Relaxed point defects in Sc2Se3 (Fddd)

Each is one defect in a periodic cell, named by the atoms that it adds and removes. Nearby atoms may have rearranged, and its site needn't be the most stable one. Unless it was free, the lattice is the bulk crystal's, which may come from another functional.

Cu in place of one Sc atom (CuSc23Se36, charge -1, atomic moments summing to 0.8 μB), loosely relaxed in r2SCAN:
60
Lattice="0 -10.8794 0 0 -5.4397 11.5431 -11.5876 -5.4397 0" pbc="T T T"
Se -10.582 -12.514 1.026
Se -2.858 -12.252 0.992
Se -6.793 -12.217 0.992
Sc -6.779 -9.52 0.952
Se -6.721 -6.824 0.979
Se -2.933 -6.767 0.977
Se -10.656 -6.524 1.021
Sc -2.877 -4.068 0.955
Cu -10.622 -14.957 1.544
Sc -4.827 -12.232 2.843
Sc -8.699 -6.764 2.822
Sc -0.957 -6.837 2.821
Se -8.628 -14.953 2.944
Sc -8.695 -12.261 2.896
Sc -0.955 -12.211 2.894
Se -8.681 -9.516 2.85
Se -4.879 -9.512 2.863
Se -1.028 -9.522 2.944
Sc -4.825 -6.794 2.894
Se -4.778 -4.077 2.863
Se -0.974 -4.079 2.851
Se -10.576 -17.644 4.756
Sc -10.624 -14.958 4.785
Se -10.668 -12.273 4.757
Se -2.941 -12.277 4.757
Se -6.715 -12.197 4.756
Sc -6.782 -9.514 4.789
Se -6.8 -6.834 4.753
Se -2.855 -6.76 4.755
Sc -2.873 -4.079 4.79
Sc -8.69 -17.672 6.744
Sc -4.827 -12.231 6.737
Se -8.665 -9.472 6.746
Sc -0.962 -6.791 6.747
Se -0.985 -4.11 6.742
Se -8.744 -14.98 6.787
Se -4.787 -14.915 6.763
Se -4.863 -9.547 6.755
Se -0.911 -9.482 6.792
Se -6.784 -17.672 8.65
Sc -6.76 -14.961 8.632
Se -6.729 -12.251 8.648
Se -2.926 -12.22 8.648
Sc -2.904 -9.503 8.634
Se -10.59 -17.681 8.669
Sc -10.619 -14.961 8.718
Sc -2.853 -14.951 8.682
Se -10.646 -12.238 8.67
Sc -10.623 -9.519 8.697
Sc -6.79 -9.513 8.679
Se -2.869 -6.798 8.65
Se -0.968 -14.951 10.499
Se -4.873 -14.924 10.532
Se -8.681 -9.513 10.487
Se -4.785 -9.541 10.541
Sc -8.684 -17.768 10.57
Se -8.671 -15.026 10.566
Sc -4.827 -12.233 10.555
Se -0.988 -9.44 10.559
Sc -0.965 -6.7 10.568

As in place of one Se atom (AsSc24Se35, charge +3), relaxed in r2SCAN:
60
Lattice="0 -10.8794 0 0 -5.4397 11.5431 -11.5876 -5.4397 0" pbc="T T T"
Sc -10.812 -14.935 0.719
Sc -6.738 -9.571 0.927
Se -10.658 -6.701 0.95
Sc -2.922 -4.086 0.944
Se -10.562 -12.322 1.007
Se -6.867 -12.274 1.035
Se -2.866 -12.259 0.965
Se -6.753 -6.851 0.988
Se -2.942 -6.779 0.973
Sc -4.788 -12.267 2.785
Se -0.835 -9.498 2.841
Sc -8.729 -7.036 2.753
Sc -0.999 -6.773 2.845
Se -1.01 -4.066 2.849
Sc -8.769 -12.159 2.922
Sc -0.974 -12.237 2.887
Se -8.695 -9.567 2.872
Se -4.912 -9.565 2.908
Sc -4.806 -6.826 2.87
Se -4.842 -4.094 2.851
As -7.587 -14.594 4.494
Se -10.523 -17.531 4.675
Se -2.947 -12.262 4.731
Se -6.86 -6.812 4.687
Se -2.883 -6.778 4.746
Se -6.758 -12.293 4.777
Se -10.698 -12.234 4.768
Sc -6.783 -9.464 4.82
Sc -2.909 -4.075 4.762
Sc -10.767 -14.88 4.892
Sc -8.703 -17.717 6.711
Se -8.675 -14.94 6.68
Se -4.809 -14.927 6.738
Se -4.901 -9.566 6.726
Se -8.673 -9.504 6.734
Sc -1.018 -6.772 6.727
Se -1.029 -4.09 6.725
Sc -4.749 -12.248 6.794
Se -0.962 -9.491 6.777
Se -6.808 -17.698 8.615
Se -10.587 -17.639 8.592
Sc -2.932 -14.972 8.618
Se -6.72 -12.264 8.632
Se -10.68 -12.241 8.627
Sc -10.653 -9.521 8.555
Sc -2.958 -9.508 8.629
Se -2.913 -6.804 8.627
Sc -6.685 -14.978 8.672
Se -2.908 -12.239 8.669
Sc -6.779 -9.548 8.677
Sc -10.718 -14.922 8.75
Sc -8.696 -17.684 10.526
Se -8.653 -14.991 10.484
Se -1.003 -14.965 10.466
Se -8.779 -9.504 10.523
Se -4.828 -9.547 10.54
Se -1.031 -9.493 10.532
Sc -1.013 -6.811 10.522
Se -4.842 -14.954 10.557
Sc -4.841 -12.24 10.559

As in place of one Se atom (AsSc24Se35, atomic moments summing to 0.6 μB), relaxed in r2SCAN:
60
Lattice="0 -10.8794 0 0 -5.4397 11.5431 -11.5876 -5.4397 0" pbc="T T T"
Sc -10.602 -14.954 0.882
Se -10.594 -12.264 0.984
Se -2.855 -12.258 1.008
Se -6.805 -12.231 1.003
Sc -6.777 -9.525 0.98
Se -10.667 -6.775 0.993
Se -6.716 -6.831 1.002
Se -2.937 -6.77 1
Sc -2.907 -4.075 0.971
As -8.761 -14.966 2.884
Sc -8.711 -12.242 2.912
Sc -4.835 -12.239 2.86
Sc -0.958 -12.246 2.917
Se -8.667 -9.523 2.885
Se -4.868 -9.528 2.887
Se -0.817 -9.514 2.889
Sc -8.704 -6.793 2.856
Sc -4.827 -6.808 2.914
Sc -0.96 -6.79 2.857
Se -4.814 -4.083 2.889
Se -1.005 -4.077 2.888
Se -10.586 -17.64 4.783
Se -10.673 -12.256 4.783
Se -2.939 -12.27 4.77
Se -6.724 -12.223 4.77
Sc -6.78 -9.524 4.79
Se -6.797 -6.832 4.771
Se -2.855 -6.775 4.768
Sc -2.902 -4.083 4.802
Sc -10.596 -14.945 4.891
Sc -8.686 -17.676 6.742
Sc -4.833 -12.239 6.748
Sc -0.966 -6.798 6.747
Se -8.708 -14.984 6.811
Se -4.795 -14.931 6.768
Se -4.865 -9.551 6.76
Se -8.654 -9.488 6.769
Se -0.936 -9.487 6.797
Se -1.012 -4.105 6.769
Sc -6.749 -14.964 8.65
Sc -10.627 -9.515 8.621
Sc -2.911 -9.515 8.638
Se -10.589 -17.676 8.654
Se -6.788 -17.68 8.658
Sc -10.625 -14.958 8.697
Sc -2.909 -14.957 8.675
Se -10.653 -12.237 8.66
Se -6.732 -12.24 8.659
Se -2.928 -12.238 8.658
Sc -6.75 -9.52 8.666
Se -2.868 -6.798 8.66
Se -0.941 -14.986 10.521
Se -8.712 -9.494 10.507
Se -4.795 -9.546 10.55
Se -1.015 -9.491 10.548
Sc -8.691 -17.682 10.567
Se -8.651 -14.989 10.55
Se -4.863 -14.935 10.555
Sc -4.832 -12.243 10.57
Sc -0.965 -6.798 10.573

As in place of one Se atom (AsSc48Se71, charge -1), relaxed in r2SCAN:
120
Lattice="-7.7251 -5.4397 11.5431 7.7251 -5.4397 11.5431 3.8625 10.8794 11.5431" pbc="T T T"
Sc -0.951 -1.343 2.921
Se 1.008 -1.335 4.774
Sc 0.962 1.407 4.792
Sc 2.891 -1.355 6.742
Se 2.868 1.327 6.784
Se -0.922 1.371 6.783
Sc -2.895 -4.071 8.688
Sc 4.83 -4.08 8.686
Se -2.929 -1.358 8.657
Se 1.005 -1.362 8.669
Se 4.799 -1.365 8.662
Sc 0.97 1.362 8.689
Se 0.943 4.077 8.675
Se -4.862 -4.058 10.541
Se -0.927 -4.107 10.544
Se 2.863 -4.054 10.544
Se 6.797 -4.109 10.541
Se 2.94 1.334 10.548
Se -0.999 1.391 10.546
Se 2.862 6.826 10.544
Sc 2.91 -1.358 10.59
Sc -6.758 -4.087 12.517
Sc 0.968 -4.079 12.512
Se 1.003 -1.393 12.545
Se 4.795 -1.331 12.55
Sc 4.836 1.35 12.522
Sc -2.9 1.354 12.518
Se 0.926 4.104 12.545
Se 4.864 4.052 12.545
Sc 0.97 6.796 12.516
Se -2.945 -1.326 12.558
Sc -4.838 -6.787 14.407
Se -4.85 -4.092 14.413
Se -0.929 -4.08 14.43
Se 2.862 -4.078 14.43
Se 6.78 -4.09 14.411
Sc -0.977 -1.357 14.398
Se -0.995 1.362 14.431
Se 2.928 1.367 14.429
Se 6.726 1.38 14.43
Sc 2.894 4.084 14.4
Se 2.865 6.801 14.431
Sc -0.966 -6.799 14.458
Sc -4.895 -1.373 14.512
Sc 2.911 -1.351 14.454
Sc 6.807 -1.366 14.452
Sc -0.964 4.08 14.458
Sc 6.759 4.08 14.456
Se -2.934 -6.828 16.316
Se 1.003 -6.773 16.317
Se 4.791 -6.83 16.314
Sc 0.966 -4.078 16.349
Se 0.928 -1.39 16.312
As 8.666 -1.38 16.331
Se -2.848 -1.327 16.322
Se 4.85 -1.326 16.324
Sc -2.899 1.36 16.342
Sc 4.833 1.358 16.344
Se 1.004 4.106 16.32
Se 4.789 4.058 16.313
Sc 0.97 6.798 16.345
Sc 6.816 -1.368 18.223
Sc 2.902 -6.8 18.29
Se -0.925 -4.053 18.319
Se 2.861 -4.109 18.318
Sc -0.961 -1.359 18.277
Se -1 1.335 18.318
Se 6.716 1.346 18.32
Se -4.785 1.392 18.319
Se 2.935 1.39 18.317
Sc 2.902 4.081 18.287
Se -0.926 6.826 18.316
Se 2.863 6.775 18.318
Se 6.8 6.824 18.318
Se 1.004 -6.796 20.202
Sc -2.899 -4.086 20.175
Sc 0.97 -4.079 20.234
Sc 4.843 -4.061 20.17
Se -2.858 -1.36 20.203
Se 0.933 -1.356 20.206
Se 4.872 -1.358 20.194
Sc 4.835 1.344 20.227
Sc 8.687 1.348 20.169
Sc -2.893 1.358 20.231
Sc 0.968 1.361 20.175
Se -2.928 4.08 20.203
Se 1.001 4.084 20.202
Se 4.793 4.082 20.204
Se 8.725 4.078 20.201
Sc 4.833 6.803 20.175
Sc 2.904 -6.802 22.137
Se 2.936 -4.109 22.09
Se -0.998 -4.05 22.09
Sc -0.966 -1.36 22.12
Sc 6.754 -1.361 22.106
Se -0.926 1.334 22.089
Se 6.799 1.334 22.088
Se 2.858 1.389 22.089
Sc 2.897 4.078 22.118
Sc 10.62 4.079 22.119
Se 0.998 -6.841 24.073
Se 4.869 -1.384 24.095
Se 0.931 -1.332 24.086
Sc 0.968 1.361 24.06
Se 1.007 4.05 24.089
Se 8.728 4.047 24.09
Se -2.933 4.096 24.083
Se 4.792 4.105 24.087
Sc 2.899 -1.365 25.944
Sc 6.759 4.085 25.946
Se 2.933 -4.066 25.972
Se -0.929 1.361 25.972
Se 2.865 1.363 25.974
Se 6.794 1.365 25.975
Se 4.792 -1.383 27.86
Se 1.004 -1.332 27.861
Sc 0.963 1.359 27.887
Sc 2.898 -1.357 29.83
Se 2.861 1.337 29.858
Sc 4.83 1.364 31.718

As in place of one Se atom (AsSc48Se71, charge +1), relaxed in r2SCAN:
120
Lattice="-7.7251 -5.4397 11.5431 7.7251 -5.4397 11.5431 3.8625 10.8794 11.5431" pbc="T T T"
Se 1.042 -1.463 4.792
Sc 1.207 1.115 4.994
Sc 2.972 -1.428 6.794
Se -0.916 1.314 6.805
Se 2.94 1.311 6.852
Se -2.917 -1.37 8.642
Se 0.999 -1.375 8.633
Se 0.893 4.068 8.594
Sc -2.889 -4.083 8.69
Sc 4.84 -4.097 8.726
Se 4.809 -1.368 8.707
Sc 0.938 1.359 8.715
Se -0.925 -4.112 10.544
Se -4.853 -4.045 10.549
Se 2.913 1.349 10.538
Se 6.808 -4.092 10.597
Se 2.85 -4.047 10.556
Sc 2.836 -1.356 10.56
Se -1.006 1.393 10.564
Se 2.84 6.836 10.551
Sc 0.96 -4.077 12.521
Sc -6.683 -4.005 12.518
Se 0.96 -1.383 12.534
Se -2.915 -1.338 12.519
Se 4.712 -1.279 12.478
Sc -2.909 1.359 12.522
Sc 4.748 1.459 12.47
Se 0.906 4.131 12.537
Se 4.839 4.12 12.54
Sc 0.927 6.813 12.496
Se 4.75 9.627 12.618
Sc 6.622 -1.032 14.169
Sc 2.899 -6.779 14.413
Se -4.779 -4.126 14.432
Se -0.932 -4.086 14.44
Se 2.871 -4.056 14.433
Sc -4.811 -1.386 14.399
Sc -0.984 -1.366 14.408
Se -1.015 1.359 14.438
Se 2.885 1.392 14.415
Se 6.701 1.501 14.417
Sc 2.867 4.061 14.405
Se 2.847 6.771 14.432
Sc -0.949 -6.804 14.461
Sc 2.846 -1.334 14.453
Sc -0.99 4.08 14.457
Sc 6.736 4.177 14.463
Sc 2.901 9.337 14.523
Se 7.098 -3.595 14.738
As 8.374 -1.784 16.027
Se 4.811 -1.251 16.24
Se -2.906 -6.836 16.331
Se 1.011 -6.764 16.321
Se 4.813 -6.815 16.325
Se 0.901 -1.378 16.321
Se -2.902 -1.341 16.317
Sc -2.914 1.351 16.347
Sc 4.786 1.406 16.348
Se 0.979 4.112 16.318
Se 4.762 4.092 16.317
Sc 0.967 -4.073 16.351
Sc 0.927 6.79 16.374
Sc 2.896 -6.788 18.292
Se -0.922 -4.052 18.335
Se 2.863 -4.097 18.318
Sc -0.986 -1.358 18.293
Sc 6.666 -1.426 18.253
Se -1.022 1.333 18.322
Se 6.725 1.279 18.275
Se -4.802 1.38 18.321
Se 2.918 1.397 18.31
Sc 2.883 4.088 18.289
Se -0.937 6.836 18.327
Se 2.854 6.775 18.314
Se 6.821 6.797 18.336
Sc 0.962 -9.514 20.191
Se 1.004 -6.795 20.193
Sc -2.838 -4.08 20.231
Sc 0.98 -4.073 20.238
Sc 4.834 -4.099 20.174
Se -2.873 -1.362 20.217
Se 0.922 -1.353 20.2
Se 4.826 -1.381 20.198
Sc 4.822 1.35 20.208
Sc 8.679 1.349 20.16
Sc -2.904 1.358 20.242
Sc 0.953 1.365 20.174
Se -2.935 4.082 20.22
Se 0.995 4.081 20.211
Se 4.799 4.066 20.189
Se 8.725 4.078 20.224
Sc 4.825 6.781 20.176
Sc 2.919 -6.78 22.097
Se 2.944 -4.095 22.09
Se -0.986 -4.027 22.135
Sc 6.74 -1.36 22.107
Sc -0.963 -1.33 22.122
Se 6.784 1.336 22.074
Se -0.932 1.356 22.095
Se 2.866 1.383 22.073
Sc 2.908 4.076 22.114
Sc 10.629 4.089 22.139
Se 1.034 -6.776 24.004
Sc 0.987 1.363 24.049
Se 4.848 -1.392 24.085
Se 0.915 -1.32 24.096
Se 1.025 4.048 24.081
Se 4.804 4.109 24.091
Se 8.774 4.092 24.151
Sc -0.921 4.08 25.936
Se 2.898 -4.108 25.989
Sc 2.881 -1.367 25.95
Se -0.917 1.391 25.97
Se 2.875 1.353 25.977
Se 6.782 1.373 25.975
Se 4.775 -1.392 27.862
Se 0.99 -1.327 27.865
Sc 0.99 1.358 27.898
Sc 2.892 -1.361 29.839
Se 2.863 1.33 29.885

Sn in place of one Se atom (Sc24Se35Sn, charge -2), relaxed in r2SCAN:
60
Lattice="0 -10.8794 0 0 -5.4397 11.5431 -11.5876 -5.4397 0" pbc="T T T"
Se -6.746 -12.199 0.94
Sc -10.613 -14.971 0.968
Se -10.579 -12.292 0.956
Se -2.856 -12.271 1.006
Sc -6.767 -9.512 0.962
Se -10.664 -6.784 0.988
Se -6.717 -6.816 0.987
Se -2.928 -6.768 0.992
Sc -2.888 -4.084 0.979
Sc -4.824 -12.226 2.847
Sc -8.689 -6.813 2.848
Se -8.714 -15 2.852
Sc -8.658 -12.291 2.859
Sc -0.955 -12.241 2.909
Se -8.636 -9.512 2.857
Se -4.859 -9.514 2.876
Se -0.945 -9.54 2.856
Sc -4.813 -6.788 2.892
Sc -0.934 -6.821 2.867
Se -4.795 -4.076 2.877
Se -1.003 -4.07 2.886
Se -10.57 -17.649 4.769
Sc -10.641 -14.952 4.785
Se -2.928 -12.272 4.771
Se -6.68 -12.207 4.756
Sc -6.766 -9.517 4.784
Se -6.79 -6.837 4.762
Se -2.892 -6.762 4.765
Sc -2.897 -4.084 4.802
Sn -10.511 -12.079 4.916
Sc -8.688 -17.663 6.728
Sc -4.825 -12.24 6.726
Sc -1.024 -6.811 6.746
Se -8.736 -14.977 6.785
Se -4.806 -14.934 6.767
Se -4.871 -9.551 6.762
Se -8.638 -9.475 6.777
Se -0.948 -9.514 6.789
Se -1.053 -4.075 6.8
Se -10.583 -17.684 8.642
Sc -6.784 -14.963 8.618
Sc -10.647 -9.543 8.616
Sc -2.899 -9.512 8.63
Se -6.788 -17.678 8.65
Sc -10.644 -14.967 8.677
Sc -2.916 -14.97 8.688
Se -10.679 -12.243 8.707
Se -6.725 -12.232 8.654
Se -2.941 -12.238 8.657
Sc -6.752 -9.51 8.682
Se -2.912 -6.806 8.701
Se -8.667 -14.992 10.539
Se -0.937 -14.991 10.539
Se -4.881 -14.92 10.533
Se -8.738 -9.502 10.518
Se -4.792 -9.548 10.543
Se -1.008 -9.504 10.545
Sc -8.687 -17.686 10.579
Sc -4.828 -12.243 10.569
Sc -0.99 -6.807 10.571

Sn in place of one Se atom (Sc24Se35Sn, atomic moments summing to 1.2 μB), relaxed in r2SCAN:
60
Lattice="0 -10.8794 0 0 -5.4397 11.5431 -11.5876 -5.4397 0" pbc="T T T"
Se -6.706 -12.206 0.905
Sc -10.615 -14.961 0.974
Se -10.564 -12.279 0.996
Se -2.837 -12.27 1.014
Sc -6.757 -9.516 0.95
Se -10.664 -6.777 0.996
Se -6.722 -6.824 0.991
Se -2.937 -6.772 0.98
Sc -2.904 -4.081 0.966
Sc -8.568 -12.291 2.797
Sc -4.807 -12.221 2.847
Sc -8.689 -6.819 2.842
Sc -1.003 -6.802 2.815
Se -8.714 -14.987 2.876
Sc -0.958 -12.25 2.914
Se -8.633 -9.529 2.855
Se -4.853 -9.505 2.871
Se -0.916 -9.497 2.907
Sc -4.829 -6.785 2.901
Se -4.797 -4.069 2.875
Se -0.989 -4.089 2.894
Se -6.679 -12.22 4.746
Se -10.581 -17.664 4.771
Sc -10.615 -14.998 4.803
Se -2.925 -12.271 4.766
Sc -6.743 -9.527 4.778
Se -6.803 -6.843 4.76
Se -2.875 -6.772 4.757
Sc -2.911 -4.084 4.798
Sn -10.448 -11.977 4.968
Sc -8.699 -17.688 6.725
Sc -4.824 -12.24 6.73
Se -8.674 -9.516 6.75
Se -8.746 -14.98 6.768
Se -4.797 -14.932 6.764
Se -4.877 -9.55 6.771
Se -0.944 -9.499 6.771
Sc -1.098 -6.816 6.81
Se -1.049 -4.107 6.798
Se -10.591 -17.679 8.646
Se -6.805 -17.687 8.628
Sc -6.769 -14.96 8.617
Se -6.738 -12.239 8.639
Sc -10.651 -9.52 8.641
Sc -2.909 -9.524 8.634
Sc -10.649 -14.96 8.686
Sc -2.92 -14.949 8.696
Se -10.686 -12.238 8.672
Se -2.935 -12.235 8.658
Sc -6.769 -9.533 8.677
Se -2.938 -6.797 8.737
Se -8.658 -14.994 10.527
Se -4.881 -14.922 10.532
Se -4.801 -9.556 10.542
Se -8.738 -9.499 10.53
Se -1.014 -9.5 10.547
Sc -8.689 -17.685 10.553
Se -0.938 -14.986 10.554
Sc -4.846 -12.244 10.556
Sc -0.972 -6.803 10.582

Sn in place of one Se atom (Sc24Se35Sn, charge +2), relaxed in r2SCAN:
60
Lattice="0 -10.8794 0 0 -5.4397 11.5431 -11.5876 -5.4397 0" pbc="T T T"
Sc -10.764 -14.94 0.8
Sc -6.744 -9.522 0.924
Sc -2.886 -4.076 0.922
Se -10.58 -12.303 0.995
Se -2.867 -12.258 0.957
Se -6.857 -12.236 1.03
Se -6.755 -6.813 1.002
Se -2.933 -6.771 0.966
Se -10.664 -6.716 0.956
Sc -4.789 -12.2 2.8
Se -0.901 -9.518 2.829
Sc -8.763 -6.939 2.781
Sc -0.983 -6.79 2.848
Se -4.792 -4.072 2.846
Sc -0.98 -12.247 2.881
Sc -8.77 -12.076 2.893
Se -8.68 -9.507 2.878
Se -4.879 -9.512 2.875
Sc -4.789 -6.825 2.854
Se -1 -4.078 2.852
Sn -7.399 -14.91 4.302
Se -10.59 -17.632 4.714
Se -2.941 -12.253 4.738
Se -6.741 -12.17 4.73
Se -6.859 -6.818 4.721
Se -2.877 -6.766 4.744
Se -10.673 -12.314 4.761
Sc -6.743 -9.494 4.825
Sc -2.878 -4.064 4.786
Sc -10.798 -14.978 4.859
Se -4.81 -14.912 6.733
Se -8.669 -9.517 6.745
Sc -1.001 -6.788 6.728
Se -1.014 -4.105 6.741
Sc -8.763 -17.731 6.756
Se -8.782 -15.011 6.75
Sc -4.797 -12.229 6.754
Se -4.89 -9.537 6.758
Se -0.974 -9.503 6.779
Se -6.824 -17.691 8.622
Sc -6.758 -14.971 8.646
Sc -2.927 -14.969 8.636
Se -10.68 -12.255 8.63
Se -6.733 -12.253 8.63
Sc -10.635 -9.539 8.582
Sc -2.943 -9.513 8.634
Se -2.905 -6.797 8.634
Se -10.624 -17.686 8.654
Sc -10.679 -14.963 8.722
Se -2.943 -12.236 8.658
Sc -6.786 -9.538 8.685
Sc -8.696 -17.689 10.548
Se -8.666 -14.992 10.523
Se -0.969 -14.979 10.495
Se -4.875 -14.946 10.527
Se -4.824 -9.546 10.54
Se -1.022 -9.495 10.532
Sc -1.005 -6.814 10.525
Sc -4.852 -12.237 10.557
Se -8.763 -9.508 10.551

Sn in place of one Se atom (Sc24Se35Sn, charge +4), relaxed in r2SCAN:
60
Lattice="0 -10.8794 0 0 -5.4397 11.5431 -11.5876 -5.4397 0" pbc="T T T"
Sc -10.868 -14.931 0.703
Sc -6.725 -9.546 0.906
Se -2.904 -6.784 0.938
Se -10.655 -6.688 0.933
Sc -2.873 -4.092 0.905
Se -10.551 -12.324 1.027
Se -6.851 -12.26 1.049
Se -2.859 -12.267 0.953
Se -6.733 -6.825 0.989
Sc -8.719 -6.997 2.713
Sc -4.758 -12.169 2.791
Se -0.861 -9.517 2.848
Sc -4.745 -6.859 2.823
Sc -0.972 -6.795 2.845
Se -4.785 -4.08 2.84
Se -0.967 -4.076 2.836
Sc -0.969 -12.243 2.864
Sc -8.732 -12.022 2.897
Se -8.678 -9.507 2.884
Se -4.863 -9.515 2.872
Sn -6.989 -14.93 4.582
Se -10.493 -17.552 4.651
Se -2.927 -12.263 4.737
Se -6.719 -12.113 4.744
Se -6.82 -6.836 4.704
Se -2.864 -6.761 4.737
Sc -2.828 -4.069 4.729
Se -10.623 -12.374 4.758
Sc -6.71 -9.475 4.852
Sc -10.91 -14.984 4.991
Se -4.997 -14.917 6.576
Sc -4.813 -12.18 6.746
Se -8.673 -9.506 6.741
Sc -1.014 -6.777 6.735
Se -1.05 -4.098 6.735
Sc -8.763 -17.727 6.789
Se -8.824 -15.001 6.802
Se -4.895 -9.506 6.768
Se -1.035 -9.507 6.833
Se -6.832 -17.681 8.636
Sc -2.976 -14.984 8.606
Se -10.693 -12.255 8.627
Se -2.956 -12.265 8.622
Se -6.749 -12.245 8.619
Sc -10.645 -9.541 8.558
Se -2.931 -6.793 8.615
Se -10.64 -17.689 8.653
Sc -6.843 -14.954 8.681
Sc -6.804 -9.534 8.702
Sc -2.997 -9.513 8.664
Sc -10.692 -14.965 8.771
Se -1.056 -14.973 10.437
Se -4.894 -14.959 10.497
Sc -4.851 -12.247 10.53
Se -1.045 -9.5 10.541
Sc -1.018 -6.816 10.507
Sc -8.711 -17.7 10.556
Se -8.696 -14.991 10.573
Se -4.844 -9.557 10.572
Se -8.796 -9.514 10.55

Sn in place of one Se atom (Sc24Se35Sn, charge -1, atomic moments summing to 0.6 μB), loosely relaxed in r2SCAN:
60
Lattice="0 -10.8794 0 0 -5.4397 11.5431 -11.5876 -5.4397 0" pbc="T T T"
Se -6.726 -12.194 0.929
Sc -10.61 -14.963 0.97
Se -10.565 -12.286 0.959
Se -2.844 -12.266 1.019
Sc -6.758 -9.512 0.958
Se -10.659 -6.776 1
Se -6.725 -6.821 0.996
Se -2.941 -6.762 0.983
Sc -2.894 -4.079 0.975
Sc -8.614 -12.291 2.828
Sc -0.973 -6.803 2.819
Se -8.712 -14.986 2.874
Sc -4.808 -12.215 2.854
Sc -0.951 -12.239 2.917
Se -8.638 -9.529 2.868
Se -4.855 -9.502 2.878
Se -0.92 -9.505 2.889
Sc -8.694 -6.815 2.858
Sc -4.821 -6.779 2.902
Se -4.791 -4.065 2.88
Se -0.984 -4.07 2.885
Se -6.669 -12.211 4.75
Se -10.572 -17.638 4.777
Sc -10.616 -14.947 4.805
Se -2.914 -12.273 4.777
Sc -6.75 -9.523 4.789
Se -6.796 -6.841 4.765
Se -2.884 -6.765 4.763
Sc -2.895 -4.088 4.797
Sn -10.479 -12.035 4.937
Sc -8.694 -17.671 6.733
Sc -4.822 -12.236 6.72
Se -8.735 -14.98 6.788
Se -4.79 -14.928 6.767
Se -8.662 -9.498 6.762
Se -4.867 -9.546 6.767
Se -0.936 -9.494 6.781
Sc -1.05 -6.811 6.781
Se -1.029 -4.101 6.793
Se -10.588 -17.678 8.646
Se -6.786 -17.687 8.637
Sc -6.77 -14.963 8.618
Se -6.728 -12.234 8.644
Sc -10.639 -9.53 8.64
Sc -2.905 -9.513 8.636
Sc -10.637 -14.958 8.691
Sc -2.909 -14.949 8.692
Se -10.681 -12.237 8.718
Se -2.935 -12.233 8.657
Sc -6.76 -9.518 8.674
Se -2.918 -6.796 8.715
Se -8.654 -14.987 10.537
Se -4.874 -14.915 10.534
Se -8.726 -9.5 10.53
Se -4.795 -9.547 10.541
Se -1.013 -9.5 10.548
Sc -8.684 -17.683 10.566
Se -0.937 -14.985 10.552
Sc -4.844 -12.235 10.562
Sc -0.982 -6.804 10.584

Sn in place of one Se atom (Sc24Se35Sn, charge +1, atomic moments summing to 1.8 μB), loosely relaxed in r2SCAN:
60
Lattice="0 -10.8794 0 0 -5.4397 11.5431 -11.5876 -5.4397 0" pbc="T T T"
Sc -10.697 -14.954 0.871
Sc -6.747 -9.525 0.937
Se -10.574 -12.285 1.01
Se -2.861 -12.263 0.995
Se -6.815 -12.212 1.015
Se -10.672 -6.754 0.986
Se -6.728 -6.835 1.003
Se -2.938 -6.77 0.995
Sc -2.911 -4.078 0.956
Sn -8.074 -14.963 2.843
Sc -8.742 -6.949 2.832
Sc -4.809 -12.203 2.857
Sc -0.976 -12.244 2.908
Sc -8.736 -12.095 2.936
Se -8.664 -9.523 2.882
Se -4.869 -9.517 2.884
Se -0.873 -9.517 2.881
Sc -4.81 -6.83 2.91
Sc -0.973 -6.794 2.857
Se -4.84 -4.075 2.881
Se -1.02 -4.078 2.881
Se -6.822 -6.829 4.749
Se -10.575 -17.623 4.754
Se -10.668 -12.281 4.779
Se -2.94 -12.264 4.774
Se -6.73 -12.198 4.761
Sc -6.747 -9.511 4.83
Se -2.861 -6.769 4.768
Sc -2.911 -4.075 4.808
Sc -10.686 -14.957 4.885
Sc -4.838 -12.232 6.747
Sc -8.693 -17.679 6.751
Se -8.737 -14.984 6.761
Se -4.803 -14.926 6.764
Se -8.661 -9.488 6.763
Se -4.871 -9.542 6.773
Se -0.944 -9.491 6.78
Sc -0.982 -6.788 6.753
Se -1.016 -4.104 6.758
Sc -6.776 -14.955 8.626
Sc -10.633 -9.515 8.607
Sc -2.921 -9.523 8.644
Se -10.597 -17.676 8.655
Se -6.795 -17.677 8.656
Sc -10.631 -14.952 8.694
Sc -2.92 -14.958 8.664
Se -10.66 -12.238 8.653
Se -6.739 -12.237 8.657
Se -2.935 -12.239 8.653
Sc -6.771 -9.522 8.683
Se -2.885 -6.8 8.651
Se -8.661 -14.985 10.547
Se -0.946 -14.981 10.527
Se -4.874 -14.932 10.533
Se -8.738 -9.493 10.541
Se -4.808 -9.543 10.547
Se -1.015 -9.495 10.546
Sc -0.985 -6.81 10.55
Sc -8.696 -17.676 10.558
Sc -4.836 -12.239 10.562
